Relaxed structures: Cmcm ZrSi(010) on F-43m ZnS(110)

3 cells of ZrSi(010) on 2 of ZnS(110), with [100] along [1-10]; the film is strained by +0.9% and −4.5% in the plane and +0.6% along its normal. The learned potential PET-MAD placed the film on the substrate, for up to three pairs of terminations. DFT then relaxed up to 6 Å on each side of the interface, with the rest of the substrate held and the rest of the film rigid, and the same atoms of each slab alone.

The interface (20 S, 18 Si, 20 Zn and 18 Zr atoms), relaxed in r2SCAN+rVV10:
76
Lattice="3.7975 0 0 0 10.7409 0 0 0 46.08" pbc="T T F"
S 3.796 4.121 6.682
S 3.796 9.491 6.682
Zn 1.896 3.067 7.247
Zn 1.896 8.438 7.247
Zn 0.002 5.366 8.622
Zn 0.002 10.737 8.622
S 1.9 1.343 8.723
S 1.9 6.714 8.723
Zn 1.9 2.696 10.63
S 0.001 4.047 10.58
Zn 1.9 8.066 10.63
S 0.001 9.418 10.58
Zn 0 0 12.5
S 1.899 1.343 12.5
Zn 0 5.37 12.5
S 1.899 6.713 12.5
Zn 1.899 2.685 14.399
S 0 4.028 14.399
Zn 1.899 8.056 14.399
S 0 9.398 14.399
Zn 0 0 16.298
S 1.899 1.343 16.298
Zn 0 5.37 16.298
S 1.899 6.713 16.298
Zn 1.899 2.685 18.197
S 0 4.028 18.197
Zn 1.899 8.056 18.197
S 0 9.398 18.197
S 1.899 6.633 20.047
Zn 0 0.075 20.052
S 1.899 1.408 20.121
Zn 0 5.3 20.141
Zn 1.899 8.115 21.802
S 0.001 9.38 21.845
Zn 1.899 2.667 22.101
S 0.001 4.024 22.137
S 1.9 1.063 23.787
Zn 0.001 5.67 23.782
S 1.899 6.967 23.774
Zn 0.001 10.486 23.874
Si 0.002 9.366 26.098
Si 0.001 2.296 26.289
Si 0.002 5.701 26.311
Zr 1.9 0.5 26.388
Zr 1.9 7.536 26.455
Zr 1.9 3.995 26.909
Zr 0.002 9.401 28.831
Zr 0.002 2.245 28.991
Zr 0.002 5.796 28.971
Si 1.901 7.619 29.445
Si 1.901 0.426 29.462
Si 1.901 4.022 29.583
Si 1.9 2.231 31.138
Si 1.9 5.812 31.138
Si 1.9 9.392 31.138
Zr 0.002 0.442 31.81
Zr 0.002 4.022 31.81
Zr 0.002 7.603 31.81
Zr 1.901 2.232 33.89
Zr 1.901 5.813 33.89
Zr 1.901 9.393 33.89
Si 0.002 0.441 34.561
Si 0.002 4.021 34.561
Si 0.002 7.602 34.561
Si 0.002 2.234 36.143
Si 0.002 5.814 36.143
Si 0.002 9.395 36.143
Zr 1.902 0.442 36.754
Zr 1.902 4.022 36.754
Zr 1.902 7.603 36.754
Zr 0 2.229 38.931
Zr 0 5.81 38.931
Zr 0 9.39 38.931
Si 1.899 0.439 39.474
Si 1.899 4.02 39.474
Si 1.899 7.6 39.474

The strained slab of Cmcm ZrSi(010) alone (18 Si and 18 Zr atoms), relaxed in r2SCAN+rVV10:
36
Lattice="3.7975 0 0 0 10.7409 0 0 0 26.88" pbc="T T F"
Si 0.002 2.24 6.777
Si 0.002 5.821 6.777
Si 0.002 9.401 6.777
Zr 1.901 0.45 7.328
Zr 1.901 4.031 7.328
Zr 1.901 7.611 7.328
Zr 0.003 2.241 9.512
Zr 0.003 5.822 9.512
Zr 0.003 9.402 9.512
Si 1.902 0.451 10.119
Si 1.902 4.032 10.119
Si 1.902 7.612 10.119
Si 1.901 2.242 11.728
Si 1.901 5.822 11.728
Si 1.901 9.403 11.728
Zr 0.003 0.452 12.401
Zr 0.003 4.033 12.401
Zr 0.003 7.613 12.401
Zr 1.902 2.243 14.48
Zr 1.902 5.823 14.48
Zr 1.902 9.403 14.48
Si 0.003 0.452 15.151
Si 0.003 4.032 15.151
Si 0.003 7.612 15.151
Si 0.003 2.244 16.733
Si 0.003 5.825 16.733
Si 0.003 9.405 16.733
Zr 1.903 0.453 17.344
Zr 1.903 4.033 17.344
Zr 1.903 7.613 17.344
Zr 0.001 2.24 19.521
Zr 0.001 5.82 19.521
Zr 0.001 9.4 19.521
Si 1.9 0.45 20.065
Si 1.9 4.03 20.065
Si 1.9 7.61 20.065
